Relaxed structures from a DFT study of the CsCl-type RuAl(110) / Si-terminated fluorite NiSi2(111) junction

They can include metastable forms and reference structures, such as a clean host or a free molecule. Learned potentials proposed many of the starting structures, and made any amorphous part.

The stack (40 Al, 34 Ni, 40 Ru and 68 Si atoms), relaxed in r2SCAN under constraints:
182
Lattice="9.985 0 0 -1.6192 10.0744 0 0 0 36" pbc="T T F"
Ru 3.643 0.63 6.5
Al 8.636 0.63 6.5
Ru 0.945 1.889 6.5
Al 5.937 1.889 6.5
Al 3.238 3.148 6.5
Ru 8.231 3.148 6.5
Al 0.54 4.408 6.5
Ru 5.532 4.408 6.5
Ru 2.834 5.667 6.5
Al 7.826 5.667 6.5
Ru 0.135 6.926 6.5
Al 5.127 6.926 6.5
Al 2.429 8.185 6.5
Ru 7.421 8.185 6.5
Al -0.27 9.445 6.5
Ru 4.723 9.445 6.5
Ru 0 0 8.61
Al 4.993 0 8.61
Al 2.294 1.259 8.61
Ru 7.286 1.259 8.61
Al -0.405 2.519 8.61
Ru 4.588 2.519 8.61
Ru 1.889 3.778 8.61
Al 6.882 3.778 8.61
Ru -0.81 5.037 8.61
Al 4.183 5.037 8.61
Al 1.484 6.297 8.61
Ru 6.477 6.297 8.61
Al -1.214 7.556 8.61
Ru 3.778 7.556 8.61
Ru 1.079 8.815 8.61
Al 6.072 8.815 8.61
Ru 3.653 0.636 10.722
Al 8.609 0.631 10.699
Ru 0.935 1.886 10.709
Al 5.954 1.878 10.702
Ru 8.233 3.146 10.721
Al 3.223 3.154 10.687
Al 0.543 4.41 10.696
Ru 5.523 4.395 10.713
Ru 2.835 5.68 10.724
Al 7.817 5.665 10.697
Ru 0.14 6.928 10.724
Al 5.137 6.922 10.695
Al 2.42 8.194 10.709
Ru 7.43 8.189 10.7
Al -0.24 9.44 10.694
Ru 4.714 9.436 10.719
Al 2.298 1.253 12.8
Al -0.397 2.517 12.828
Ru 4.58 2.518 12.799
Ru 1.891 3.78 12.821
Al 6.881 3.77 12.819
Ru 9.171 5.032 12.821
Al 4.173 5.055 12.828
Al 1.479 6.306 12.846
Ru 6.464 6.29 12.812
Al 8.765 7.536 12.813
Ru 3.789 7.575 12.835
Al 6.067 8.816 12.8
Ru -1.604 10.067 12.765
Al 4.999 0.011 12.854
Ru 7.274 1.247 12.871
Ru 1.102 8.824 12.874
Al 8.772 0.585 14.734
Al 3.253 3.139 14.741
Al -0.369 9.399 14.742
Al 5.81 1.938 14.801
Al 0.543 4.426 14.794
Al 7.807 5.62 14.817
Al 5.101 6.952 14.827
Al 2.546 8.239 14.812
Ru 7.325 8.135 15.032
Ru 1.086 1.862 15.143
Ru 8.235 3.067 15.115
Ru 5.542 4.433 15.079
Ru 2.802 5.76 15.181
Ru 0.077 6.975 15.185
Ru 4.888 9.696 15.529
Ru 3.612 0.443 15.599
Si 7.506 1.521 16.746
Si -0.179 2.783 16.825
Si 3.984 4.393 16.762
Si 1.004 8.494 16.833
Ni 9.083 4.956 16.917
Si 8.418 7.223 16.881
Si 1.199 5.796 17.013
Si 1.533 0.475 17.054
Si 6.871 4.144 17.059
Ni 5.974 6.511 17.1
Si 6.643 9.034 17.086
Si 2.354 2.781 17.171
Si 3.559 6.809 17.331
Si 5.333 0.532 17.427
Ni 4.75 8.644 18.346
Ni 3.416 1.184 18.444
Ni 8.324 9.852 18.531
Ni 6.897 2.345 18.64
Ni 0.743 3.756 18.566
Ni 1.635 7.396 18.638
Ni 4.451 5.097 18.746
Ni 7.834 6.119 18.712
Si 7.816 0.312 19.235
Si 8.5 4.019 19.186
Si 1.277 1.605 19.274
Si 4.829 2.889 19.284
Si 2.249 5.319 19.347
Si -0.668 7.823 19.255
Si 2.695 9.237 19.304
Si 5.771 6.764 19.397
Si 3.549 1.205 20.74
Si 4.865 8.743 20.706
Si 0.683 3.741 20.822
Si -1.576 9.947 20.768
Si 7.091 2.431 20.85
Si 4.305 4.983 20.94
Si 7.819 6.224 20.896
Si 1.403 7.465 20.856
Ni 7.887 0.322 21.628
Ni 1.418 1.619 21.619
Ni 4.946 2.861 21.696
Ni 8.52 4.119 21.67
Ni 2.12 5.388 21.704
Ni 5.657 6.719 21.722
Ni -0.756 7.914 21.667
Ni 2.758 9.224 21.653
Si 5.754 0.814 22.432
Si 9.26 2.041 22.387
Si 2.813 3.301 22.424
Si 6.381 4.58 22.408
Si -0.048 5.817 22.406
Si 3.49 7.128 22.425
Si 7.065 8.373 22.431
Si 0.593 9.638 22.404
Si 7.892 0.388 23.978
Si 1.449 1.647 23.978
Si 4.991 2.907 23.978
Si 8.533 4.166 23.978
Si 2.09 5.425 23.978
Si 5.632 6.684 23.978
Si -0.811 7.944 23.978
Si 2.731 9.203 23.978
Ni 5.739 0.828 24.754
Ni 9.281 2.087 24.754
Ni 2.838 3.347 24.754
Ni 6.38 4.606 24.754
Ni -0.063 5.865 24.754
Ni 3.479 7.125 24.754
Ni 7.021 8.384 24.754
Ni 0.578 9.643 24.754
Si 0.045 0.009 25.53
Si 3.587 1.268 25.53
Si 7.129 2.527 25.53
Si 0.686 3.787 25.53
Si 4.228 5.046 25.53
Si 7.77 6.305 25.53
Si 1.327 7.565 25.53
Si 4.869 8.824 25.53
Si 5.733 0.855 27.085
Si 9.275 2.114 27.085
Si 2.832 3.374 27.085
Si 6.374 4.633 27.085
Si -0.069 5.892 27.085
Si 3.473 7.152 27.085
Si 7.015 8.411 27.085
Si 0.572 9.67 27.085
Ni 0.038 0.036 27.862
Ni 3.58 1.295 27.862
Ni 7.122 2.554 27.862
Ni 0.679 3.814 27.862
Ni 4.221 5.073 27.862
Ni 7.763 6.332 27.862
Ni 1.32 7.592 27.862
Ni 4.862 8.851 27.862
Si 7.871 0.476 28.638
Si 1.428 1.735 28.638
Si 4.97 2.995 28.638
Si 8.512 4.254 28.638
Si 2.069 5.513 28.638
Si 5.611 6.772 28.638
Si -0.832 8.032 28.638
Si 2.71 9.291 28.638

One of the parted halves (40 Al and 40 Ru atoms), relaxed in r2SCAN with the first 32 atoms held:
80
Lattice="9.985 0 0 -1.6192 10.0744 0 0 0 36" pbc="T T F"
Ru 3.643 0.63 6.5
Al 8.636 0.63 6.5
Ru 0.945 1.889 6.5
Al 5.937 1.889 6.5
Al 3.238 3.148 6.5
Ru 8.231 3.148 6.5
Al 0.54 4.408 6.5
Ru 5.532 4.408 6.5
Ru 2.834 5.667 6.5
Al 7.826 5.667 6.5
Ru 0.135 6.926 6.5
Al 5.127 6.926 6.5
Al 2.429 8.185 6.5
Ru 7.421 8.185 6.5
Al -0.27 9.445 6.5
Ru 4.723 9.445 6.5
Ru 0 0 8.61
Al 4.993 0 8.61
Al 2.294 1.259 8.61
Ru 7.286 1.259 8.61
Al -0.405 2.519 8.61
Ru 4.588 2.519 8.61
Ru 1.889 3.778 8.61
Al 6.882 3.778 8.61
Ru -0.81 5.037 8.61
Al 4.183 5.037 8.61
Al 1.484 6.297 8.61
Ru 6.477 6.297 8.61
Al -1.214 7.556 8.61
Ru 3.778 7.556 8.61
Ru 1.079 8.815 8.61
Al 6.072 8.815 8.61
Ru 3.642 0.628 10.711
Al 8.635 0.628 10.703
Ru 0.944 1.887 10.711
Al 5.936 1.887 10.703
Al 3.237 3.147 10.703
Ru 8.23 3.146 10.711
Al 0.539 4.406 10.703
Ru 5.531 4.406 10.711
Ru 2.833 5.665 10.711
Al 7.825 5.665 10.703
Ru 0.134 6.924 10.711
Al 5.127 6.925 10.703
Al 2.428 8.184 10.703
Ru 7.42 8.184 10.711
Al -0.271 9.443 10.703
Ru 4.722 9.443 10.711
Al 2.291 1.256 12.82
Ru 7.285 1.257 12.796
Ru 4.586 2.515 12.797
Al 9.579 2.515 12.82
Ru 1.888 3.775 12.797
Al 6.879 3.775 12.819
Al 4.182 5.034 12.819
Ru 9.173 5.034 12.797
Al 1.482 6.294 12.819
Ru 6.475 6.294 12.797
Ru 3.776 7.552 12.797
Al 8.769 7.552 12.819
Ru 1.078 8.812 12.796
Al 6.07 8.812 12.819
Al 3.372 10.071 12.819
Ru 8.364 10.071 12.796
Ru 3.642 0.624 14.91
Al 8.634 0.625 14.885
Ru 0.942 1.885 14.912
Al 5.934 1.885 14.885
Al 3.235 3.143 14.885
Ru 8.228 3.144 14.91
Al 0.537 4.403 14.885
Ru 5.529 4.404 14.911
Ru 2.832 5.662 14.91
Al 7.824 5.663 14.885
Ru 0.133 6.922 14.911
Al 5.126 6.923 14.885
Al 2.427 8.181 14.885
Ru 7.421 8.181 14.91
Al -0.271 9.441 14.885
Ru 4.721 9.441 14.912

One of the parted halves (40 Al and 40 Ru atoms, net moment 8.3 μB), relaxed in r2SCAN with the first 32 atoms held:
80
Lattice="9.985 0 0 -1.6192 10.0744 0 0 0 36" pbc="T T F"
Ru 3.643 0.63 6.5
Al 8.636 0.63 6.5
Ru 0.945 1.889 6.5
Al 5.937 1.889 6.5
Al 3.238 3.148 6.5
Ru 8.231 3.148 6.5
Al 0.54 4.408 6.5
Ru 5.532 4.408 6.5
Ru 2.834 5.667 6.5
Al 7.826 5.667 6.5
Ru 0.135 6.926 6.5
Al 5.127 6.926 6.5
Al 2.429 8.185 6.5
Ru 7.421 8.185 6.5
Al -0.27 9.445 6.5
Ru 4.723 9.445 6.5
Ru 0 0 8.61
Al 4.993 0 8.61
Al 2.294 1.259 8.61
Ru 7.286 1.259 8.61
Al -0.405 2.519 8.61
Ru 4.588 2.519 8.61
Ru 1.889 3.778 8.61
Al 6.882 3.778 8.61
Ru -0.81 5.037 8.61
Al 4.183 5.037 8.61
Al 1.484 6.297 8.61
Ru 6.477 6.297 8.61
Al -1.214 7.556 8.61
Ru 3.778 7.556 8.61
Ru 1.079 8.815 8.61
Al 6.072 8.815 8.61
Ru 3.645 0.633 10.71
Al 8.638 0.633 10.706
Ru 0.947 1.892 10.71
Al 5.939 1.891 10.706
Al 3.24 3.152 10.706
Ru 8.232 3.151 10.71
Al 0.541 4.411 10.707
Ru 5.534 4.41 10.71
Ru 2.836 5.67 10.71
Al 7.828 5.67 10.707
Ru 0.137 6.929 10.71
Al 5.13 6.929 10.706
Al 2.431 8.189 10.707
Ru 7.423 8.189 10.71
Al -0.268 9.448 10.706
Ru 4.725 9.447 10.71
Ru 0.003 0.005 12.804
Al 4.996 0.005 12.814
Al 2.297 1.265 12.814
Ru 7.289 1.265 12.803
Al -0.402 2.524 12.814
Ru 4.591 2.523 12.803
Ru 1.892 3.784 12.804
Al 6.885 3.783 12.814
Ru -0.807 5.042 12.804
Al 4.186 5.042 12.812
Al 1.487 6.302 12.813
Ru 6.479 6.302 12.804
Al -1.211 7.561 12.814
Ru 3.781 7.56 12.805
Ru 1.083 8.82 12.804
Al 6.075 8.821 12.814
Ru 3.648 0.635 14.913
Al 8.639 0.637 14.891
Ru 0.947 1.896 14.913
Al 5.94 1.896 14.891
Al 3.241 3.152 14.89
Ru 8.234 3.156 14.913
Al 0.543 4.414 14.891
Ru 5.534 4.415 14.913
Ru 2.839 5.673 14.912
Al 7.829 5.675 14.891
Ru 0.14 6.933 14.913
Al 5.133 6.935 14.891
Al 2.434 8.192 14.891
Ru 7.426 8.193 14.913
Al -0.265 9.452 14.892
Ru 4.726 9.453 14.913

One of the parted halves (32 Ni and 64 Si atoms), relaxed in r2SCAN with the first 48 atoms held:
96
Lattice="9.985 0 0 -1.6192 10.0744 0 0 0 36" pbc="T T F"
Si 3.406 0.359 23.613
Si 6.948 1.618 23.613
Si 0.505 2.877 23.613
Si 4.047 4.136 23.613
Si 7.589 5.396 23.613
Si 1.146 6.655 23.613
Si 4.688 7.914 23.613
Si 8.23 9.174 23.613
Ni 1.253 0.799 24.389
Ni 4.795 2.058 24.389
Ni 8.337 3.317 24.389
Ni 1.894 4.577 24.389
Ni 5.436 5.836 24.389
Ni -1.007 7.095 24.389
Ni 2.535 8.354 24.389
Ni 6.077 9.614 24.389
Si 9.086 1.239 25.165
Si 2.643 2.498 25.165
Si 6.185 3.757 25.165
Si -0.258 5.017 25.165
Si 3.284 6.276 25.165
Si 6.826 7.535 25.165
Si 0.383 8.795 25.165
Si 3.925 10.054 25.165
Si 1.247 0.826 26.72
Si 4.789 2.085 26.72
Si 8.331 3.344 26.72
Si 1.888 4.604 26.72
Si 5.43 5.863 26.72
Si -1.013 7.122 26.72
Si 2.529 8.381 26.72
Si 6.071 9.641 26.72
Ni 5.537 0.006 27.496
Ni 9.079 1.266 27.496
Ni 2.636 2.525 27.496
Ni 6.178 3.784 27.496
Ni -0.265 5.044 27.496
Ni 3.277 6.303 27.496
Ni 6.819 7.562 27.496
Ni 0.376 8.822 27.496
Si 3.385 0.447 28.273
Si 6.927 1.706 28.273
Si 0.484 2.965 28.273
Si 4.026 4.224 28.273
Si 7.568 5.484 28.273
Si 1.124 6.743 28.273
Si 4.666 8.002 28.273
Si 8.208 9.262 28.273
Si 1.278 0.706 17.509
Si 4.82 1.965 17.509
Si 8.362 3.224 17.509
Si 1.919 4.484 17.509
Si 5.461 5.743 17.509
Si -0.983 7.002 17.51
Si 2.56 8.261 17.509
Si 6.101 9.521 17.51
Ni 9.112 1.139 18.216
Ni 2.669 2.398 18.216
Ni 6.211 3.657 18.216
Ni -0.232 4.917 18.216
Ni 3.31 6.175 18.216
Ni 6.852 7.435 18.217
Ni 0.409 8.694 18.216
Ni 3.951 9.954 18.216
Si 3.418 0.316 18.916
Si 6.96 1.575 18.916
Si 0.517 2.834 18.916
Si 4.059 4.094 18.916
Si 7.601 5.353 18.916
Si 1.158 6.612 18.916
Si 4.7 7.871 18.916
Si 8.242 9.131 18.916
Si 9.106 1.156 20.499
Si 2.663 2.415 20.499
Si 6.205 3.675 20.499
Si -0.238 4.934 20.499
Si 3.304 6.193 20.499
Si 6.846 7.452 20.5
Si 0.403 8.712 20.499
Si 3.945 9.971 20.499
Ni 3.412 0.333 21.282
Ni 6.954 1.592 21.282
Ni 0.511 2.851 21.282
Ni 4.053 4.11 21.282
Ni 7.595 5.37 21.282
Ni 1.152 6.629 21.282
Ni 4.694 7.888 21.282
Ni 8.236 9.148 21.282
Si 1.261 0.77 22.061
Si 4.803 2.029 22.061
Si 8.345 3.289 22.061
Si 1.902 4.548 22.061
Si 5.444 5.807 22.061
Si -0.999 7.067 22.061
Si 2.543 8.325 22.061
Si 6.085 9.585 22.061
